Relaxed structures: Pa-3 PtAs2(110) on F-43m BeS(110)

1 cell of PtAs2(110) on 3 of BeS(110), with [001] along [1-1-2]; the film is strained by −0.6% and −0.6% in the plane and +0.5% along its normal. The learned potential PET-MAD placed the film on the substrate, for up to three pairs of terminations. DFT then relaxed up to 6 Å on each side of the interface, with the rest of the substrate held and the rest of the film rigid, and the same atoms of each slab alone.

The interface (44 As, 33 Be, 22 Pt and 33 S atoms), relaxed in r2SCAN+rVV10:
132
Lattice="3.4399 4.8647 0 -6.8798 4.8647 0 0 0 56" pbc="T T F"
S -1.722 3.59 7.164
S 1.717 3.59 7.164
S -1.722 8.455 7.164
Be -3.442 4.526 7.655
Be -0.002 4.526 7.655
Be -3.442 9.39 7.655
Be -1.718 2.434 8.914
Be 1.722 2.434 8.914
Be -1.718 7.299 8.914
S 0.002 1.22 8.972
S -3.438 6.085 8.972
S 0.002 6.085 8.972
S -1.719 3.641 10.67
S 1.72 3.641 10.67
Be -3.439 4.861 10.7
Be 0.001 4.861 10.7
S -1.719 8.506 10.67
Be -3.439 9.726 10.7
S 0 1.216 12.394
Be -1.72 2.432 12.394
Be 1.72 2.432 12.394
S -3.44 6.081 12.394
S 0 6.081 12.394
Be -1.72 7.297 12.394
Be 0 0 14.114
S -5.16 3.649 14.114
S -1.72 3.648 14.114
S 1.72 3.648 14.114
Be -3.44 4.865 14.114
Be 0 4.865 14.114
S 0 1.216 15.833
Be -1.72 2.432 15.833
Be 1.72 2.432 15.833
S -3.44 6.081 15.833
S 0 6.081 15.833
Be -1.72 7.297 15.833
Be 0 0 17.553
S -5.16 3.648 17.553
S -1.72 3.648 17.553
S 1.72 3.648 17.553
Be -3.44 4.865 17.553
Be 0 4.865 17.553
S 0 1.216 19.273
Be -1.72 2.432 19.273
Be 1.72 2.432 19.273
S -3.44 6.081 19.273
S 0 6.081 19.273
Be -1.72 7.297 19.273
S 1.724 3.67 20.931
S -1.72 3.626 21
S -5.135 3.65 21.023
Be -6.854 4.855 20.98
Be -3.415 4.867 20.996
Be -0.021 4.865 21.002
Be -5.133 7.273 22.568
S 0.031 1.214 22.687
Be -1.734 2.357 22.702
S -3.391 6.116 22.707
S -0.025 6.049 22.761
Be -1.689 7.347 22.803
S 1.749 3.714 24.164
S -1.737 3.526 24.401
Be -0.027 4.733 24.436
Be -3.35 4.846 24.366
Be -6.819 4.888 24.404
S -5.083 3.707 24.601
As -4.737 6.969 25.741
As 0.046 5.559 26.518
Pt -6.386 5.515 26.604
As -2.356 5.545 26.618
Pt -2.83 3.097 26.654
As -4.162 8.476 27.522
As -0.71 2.418 27.651
As -4.144 3.177 28.697
Pt 0.593 4.285 28.672
As -4.947 5.439 28.73
Pt -2.827 6.73 28.743
As -1.511 1.276 29.664
As -1.501 4.955 29.846
Pt -2.813 3.071 30.818
As 1.128 3.089 30.821
Pt -6.263 5.502 30.844
As -3.345 7.937 30.843
As -0.71 6.073 31.818
As -4.147 4.855 31.973
As -0.701 0.722 32.962
As -1.497 2.987 32.958
Pt 0.617 4.289 32.959
Pt -2.821 6.722 32.963
As -4.932 3.723 33.951
As -4.937 7.371 34.104
Pt -2.818 3.073 35.089
Pt -6.262 5.504 35.093
As -2.291 5.508 35.091
As 0.093 5.501 35.091
As -4.15 8.505 36.079
As -0.708 2.423 36.234
As -4.141 3.154 37.223
Pt 0.619 4.29 37.224
As -4.937 5.42 37.219
Pt -2.823 6.721 37.22
As -1.492 1.291 38.212
As -1.497 4.939 38.365
Pt -2.822 3.072 39.354
As 1.149 3.076 39.353
Pt -6.258 5.505 39.351
As -3.346 7.933 39.352
As -0.71 6.073 40.34
As -4.147 4.855 40.496
As -0.701 0.722 41.485
As -1.497 2.987 41.481
Pt 0.617 4.289 41.481
Pt -2.821 6.722 41.485
As -4.932 3.723 42.473
As -4.937 7.371 42.626
Pt -2.793 3.056 43.593
Pt -6.276 5.513 43.626
As -2.263 5.479 43.579
As 0.13 5.47 43.644
As -4.176 8.513 44.599
As -0.718 2.412 44.856
As -4.184 3.157 45.623
Pt -2.82 6.708 45.637
As -4.904 5.439 45.716
Pt 0.633 4.284 45.852
As -1.564 1.317 46.905
As -1.565 4.942 47.016
Pt -3.071 3.081 47.735
Pt -6.212 5.544 47.705
As -3.227 7.964 47.776
As 1.169 3.027 48.018
As -1.364 6.62 48.852

The strained slab of Pa-3 PtAs2(110) alone (44 As and 22 Pt atoms), relaxed in r2SCAN+rVV10:
66
Lattice="3.4399 4.8647 0 -6.8798 4.8647 0 0 0 38.4" pbc="T T F"
As -4.288 6.866 7.563
As 0.108 5.602 8.422
As -2.401 5.515 8.621
Pt -6.003 5.475 8.716
Pt -2.848 3.086 8.757
As -4.063 8.481 9.445
As -0.61 2.431 9.511
Pt 0.618 4.3 10.58
As -4.167 3.106 10.716
As -4.881 5.382 10.799
Pt -2.817 6.701 10.767
As -1.46 1.301 11.553
As -1.457 4.915 11.818
Pt -2.779 3.051 12.8
As 1.128 3.091 12.771
Pt -6.268 5.5 12.819
As -3.353 7.932 12.845
As -0.689 6.058 13.793
As -4.126 4.84 13.949
As -0.679 0.707 14.938
As -1.475 2.972 14.934
Pt 0.639 4.274 14.934
Pt -2.8 6.707 14.939
As -4.91 3.708 15.926
As -4.915 7.356 16.079
Pt -2.797 3.058 17.065
Pt -6.241 5.489 17.069
As -2.269 5.493 17.067
As 0.115 5.486 17.067
As -4.129 8.49 18.055
As -0.686 2.408 18.21
As -4.119 3.139 19.199
Pt 0.64 4.275 19.2
As -4.915 5.405 19.195
Pt -2.801 6.706 19.196
As -1.47 1.276 20.188
As -1.475 4.924 20.341
Pt -2.801 3.057 21.33
As 1.171 3.061 21.328
Pt -6.237 5.49 21.326
As -3.325 7.918 21.328
As -0.689 6.058 22.316
As -4.126 4.84 22.471
As -0.679 0.707 23.46
As -1.475 2.972 23.457
Pt 0.639 4.274 23.457
Pt -2.8 6.707 23.461
As -4.91 3.708 24.449
As -4.915 7.356 24.602
Pt -2.771 3.041 25.569
Pt -6.255 5.498 25.602
As -2.242 5.464 25.555
As 0.151 5.455 25.62
As -4.155 8.498 26.575
As -0.697 2.397 26.831
As -4.162 3.142 27.598
Pt -2.798 6.693 27.613
As -4.882 5.424 27.692
Pt 0.655 4.269 27.827
As -1.542 1.302 28.881
As -1.543 4.927 28.992
Pt -3.049 3.066 29.711
Pt -6.191 5.529 29.681
As -3.205 7.949 29.752
As 1.191 3.012 29.993
As -1.342 6.606 30.828
